Relaxed surfaces of Tl4AlCl4Br3 (P63)

Miller indices refer to the conventional cell with roughly a = 11.6 Å, c = 6.8 Å. A slab's termination, or an adsorbate's site, needn't be the most stable one. Unless it was free, the lattice is the bulk crystal's, which may come from another functional.

A (10-11) slab (4 Al, 12 Br, 16 Cl and 16 Tl atoms), relaxed in r2SCAN+rVV10 with the first 17 atoms held:
48
Lattice="11.6306 0 0 5.8153 11.9761 0 0 0 24.6232" pbc="T T F"
Br 8.934 1.463 10.075
Al 11.631 8.535 10.107
Cl 5.407 2.738 10.932
Cl 9.725 8.438 11.117
Tl 9.357 11.864 11.124
Cl 13.128 7.843 11.5
Br 10.961 4.85 11.748
Tl 11.631 1.681 11.864
Tl 2.731 4.686 11.889
Tl 14.715 10.682 11.884
Br 6.485 10.486 11.974
Tl 8.089 3.505 12.649
Cl 5.815 6.302 12.841
Br 2.697 1.897 13.647
Cl 11.631 10.879 13.749
Tl 10.82 7.371 14.014
Br 9.603 0.922 14.275
Cl 6.118 2.896 7.486
Tl 13.775 11.94 7.628
Tl 0.182 0.256 7.927
Cl 11.643 7.38 8.331
Br 8.302 10.585 8.345
Tl 10.712 4.119 8.818
Br 15.666 9.86 8.808
Cl 4.369 5.552 9.143
Al 5.879 4.037 9.264
Br 1.819 2.547 9.508
Tl 6.616 8.302 9.747
Cl 7.73 5.064 9.757
Cl 12.028 10.644 9.776
Tl 11.617 3.425 14.643
Al 5.834 7.381 14.7
Cl 15.921 8.926 14.651
Cl 7.719 8.377 14.979
Tl 6.713 11.431 15.038
Cl 6.219 2.1 15.199
Br 13.464 5.819 15.366
Al 11.64 11.973 15.591
Br 9.09 4.967 15.652
Cl 5.421 6.108 16.371
Tl 3.419 3.128 16.454
Cl 9.767 11.878 16.625
Cl 13.234 11.304 16.889
Tl 8.956 2.119 17.056
Br 11.133 8.356 17.059
Tl 14.181 8.226 17.181
Br 12.157 2.094 17.394
Tl 11.214 5.502 17.8

A (0001) slab (4 Al, 12 Br, 16 Cl and 16 Tl atoms), relaxed in r2SCAN+rVV10 with the first 19 atoms held:
48
Lattice="11.6306 0 0 -5.8153 10.0724 0 0 0 27.275" pbc="T T F"
Br 8.934 0.784 11.974
Br 2.027 1.943 11.974
Tl -0.811 3.622 12.004
Br 6.485 7.345 11.974
Tl 3.084 7.559 12.004
Tl -2.273 8.964 12.004
Al 5.815 3.357 12.587
Cl 5.407 1.393 13.384
Cl 7.721 3.986 13.384
Cl 4.318 4.693 13.384
Tl 0 0 13.596
Cl 0 6.715 13.679
Tl 8.089 1.109 15.243
Tl 2.731 2.513 15.243
Br -0.669 2.727 15.213
Tl 6.626 6.451 15.243
Br 3.788 8.129 15.213
Br -3.119 9.288 15.213
Al 0 6.715 15.826
Cl 0 6.715 7.38
Br -0.759 2.651 8.804
Br 3.899 8.09 8.804
Br -3.14 9.404 8.804
Tl 8.22 0.799 8.907
Tl 2.398 2.554 8.907
Tl 6.828 6.719 8.907
Al 0 6.715 9.472
Tl 0 0 10.193
Cl 1.461 5.359 10.341
Cl -1.905 6.128 10.341
Cl 0.444 8.658 10.341
Cl 5.815 3.357 10.451
Cl 5.815 3.357 16.508
Cl 1.474 5.356 16.633
Cl -1.914 6.118 16.633
Cl 0.44 8.671 16.633
Tl 0 0 16.881
Tl -0.927 3.52 18.276
Tl 3.231 7.509 18.276
Tl -2.304 9.116 18.276
Al 5.815 3.357 18.688
Br 9.292 0.67 18.806
Br 1.749 1.69 18.806
Br 6.404 7.712 18.806
Cl 5.602 1.33 19.341
Cl 7.677 4.187 19.341
Cl 4.166 4.555 19.341
Tl 0 0 20.676

A (20-21) slab (6 Al, 18 Br, 24 Cl and 24 Tl atoms), relaxed in r2SCAN+rVV10 with the first 36 atoms held:
72
Lattice="11.6306 0 0 5.8153 16.412 0 0 0 28.5517" pbc="T T F"
Tl 3.542 0.516 11.686
Tl 6.626 12.828 11.682
Tl 11.631 2.454 11.788
Al 11.631 13.451 11.831
Tl 8.089 4.435 11.924
Tl 10.82 8.535 11.928
Cl 4.318 10.282 11.929
Al 5.815 8.833 12.494
Cl 7.721 9.848 12.487
Cl 9.725 13.694 12.817
Tl 14.715 16.066 12.795
Br 6.485 15.911 12.946
Br 13.658 7.481 13.234
Br 2.697 3.249 13.399
Cl 13.128 13.261 13.375
Tl 11.631 5.012 13.776
Br 8.934 6.769 14.15
Br 9.603 2.538 14.315
Cl 5.815 0.459 14.49
Cl 5.407 8.257 14.534
Br 10.961 10.519 14.603
Cl 6.223 3.989 14.746
Tl 14.362 10.412 14.791
Cl 5.815 12.253 15.152
Tl 0.811 1.532 15.658
Tl 3.542 5.631 15.662
Al 5.815 2.154 15.808
Tl 11.631 7.569 15.764
Tl 8.089 9.55 15.9
Tl 10.82 13.65 15.904
Cl 15.948 15.397 15.905
Al 5.815 13.948 16.47
Cl 7.721 14.963 16.463
Cl 3.91 2.398 16.793
Tl 8.899 4.77 16.771
Br 12.3 4.614 16.922
Cl 6.339 2 7.385
Cl 4.261 4.856 7.87
Tl 10.468 3.614 8.203
Al 5.913 3.69 8.569
Tl 16.603 16.144 8.569
Cl 7.642 4.999 8.722
Br 1.607 1.93 9.279
Br 9.035 1.686 10.164
Br 15.767 14.044 10.446
Br 11.04 5.542 10.524
Cl 5.414 3.125 10.631
Cl 11.564 11.687 10.64
Tl 2.843 5.095 10.728
Cl 12.032 15.242 10.73
Cl 5.824 7.096 11.257
Cl 7.331 1.909 17.317
Br 13.68 12.624 17.255
Br 14.303 8.397 17.413
Tl 11.653 10.348 17.78
Cl 5.822 5.807 18.11
Br 9.696 7.68 18.321
Br 8.982 11.903 18.379
Cl 5.455 13.365 18.513
Tl 14.221 15.337 18.745
Cl 6.264 9.219 18.84
Br 11.115 15.247 18.796
Tl 12.695 6.8 19.528
Tl 8.284 14.632 19.522
Tl 15.054 10.839 19.639
Al 5.842 7.259 19.686
Tl 8.926 9.546 20.614
Cl 3.985 7.407 20.759
Br 12.198 9.798 20.86
Tl 11.365 12.925 21.026
Cl 7.362 6.798 21.123
Br 14.186 13.463 21.265

A (10-12) slab (8 Al, 24 Br, 32 Cl and 32 Tl atoms), relaxed in r2SCAN+rVV10 with the first 44 atoms held:
96
Lattice="11.6306 0 0 0 21.1609 0 0 0 28.7126" pbc="T T F"
Cl 11.223 11.801 11.633
Tl 0.811 17.185 11.854
Tl 5.815 10.54 12.261
Al 5.815 17.616 12.328
Tl 0 21.121 12.261
Cl 6.223 19.73 12.486
Tl 10.82 3.912 12.72
Br 5.146 13.632 12.965
Tl 8.546 13.437 13.059
Br 2.027 2.305 13.205
Cl 3.91 17.261 13.28
Al 5.815 3.839 13.356
Cl 0 7.369 13.368
Tl 2.273 12.1 13.489
Cl 7.313 16.588 13.496
Br 8.934 1.201 13.56
Cl 4.318 5.354 13.706
Cl 7.721 4.682 13.923
Br 8.512 10.289 14.04
Tl 3.542 20.57 14.168
Br 3.788 9.185 14.395
Cl 0 14.754 14.396
Br 0.669 19.019 14.635
Tl 8.899 19.233 14.598
Cl 5.407 2.213 14.717
Tl 6.626 7.597 14.938
Tl 0 0.952 15.345
Tl 5.815 11.532 15.345
Al 0 8.027 15.412
Cl 0.408 10.141 15.569
Tl 5.004 15.484 15.804
Br 10.961 4.043 16.049
Tl 2.731 3.848 16.143
Br 7.842 13.877 16.289
Cl 9.725 7.672 16.364
Al 0 15.411 16.44
Cl 5.815 18.942 16.452
Tl 8.089 2.511 16.573
Cl 1.497 6.999 16.58
Br 3.119 12.773 16.644
Cl 10.133 16.927 16.79
Cl 1.905 16.254 17.006
Br 2.697 0.7 17.124
Tl 9.357 10.981 17.252
Cl 0.328 5.104 7.582
Cl 0.271 12.943 8.333
Al 0.151 6.013 9.466
Cl 0.644 8.11 9.484
Tl 4.916 13.422 9.776
Tl 2.435 1.962 10.053
Br 10.921 1.974 10.06
Cl 9.813 5.84 10.341
Br 7.659 11.951 10.298
Al 0.08 13.478 10.345
Cl 5.791 16.888 10.346
Tl 8.244 0.376 10.556
Br 3.234 10.859 10.633
Cl 10.253 15.026 10.73
Cl 1.563 5.07 10.855
Tl 9.309 9.106 10.972
Cl 1.952 14.308 11.127
Br 2.613 20.078 11.088
Cl 5.795 3.107 11.365
Tl 3.298 7.786 11.387
Br 9.684 18.86 11.479
Br 6.59 7.595 11.739
Tl 3.226 9.53 17.381
Cl 5.825 5.022 17.46
Br 9.55 20.687 17.616
Tl 0.854 19.22 17.734
Cl 11.205 13.792 17.822
Br 6.583 9.342 17.86
Tl 11.61 1.889 18.476
Tl 5.834 12.427 18.48
Al 5.782 19.493 18.517
Tl 10.752 5.697 18.649
Cl 6.195 0.459 18.737
Tl 8.436 15.291 18.976
Tl 2.405 13.973 19.382
Cl 3.884 19.116 19.446
Al 5.81 5.585 19.54
Br 5.228 15.328 19.562
Cl 7.302 18.429 19.618
Br 1.734 4.127 19.799
Cl 4.295 7.089 19.89
Br 9.203 3.12 20.023
Tl 3.425 1.314 20.109
Cl 7.7 6.492 20.082
Tl 8.86 0.008 20.542
Br 8.164 12.33 20.58
Cl 5.476 3.872 20.769
Tl 6.387 9.313 20.871
Br 3.97 11.499 20.865
Br 0.445 0.302 21.178
Tl 11.528 3.172 22.049
Tl 5.833 13.624 22.064
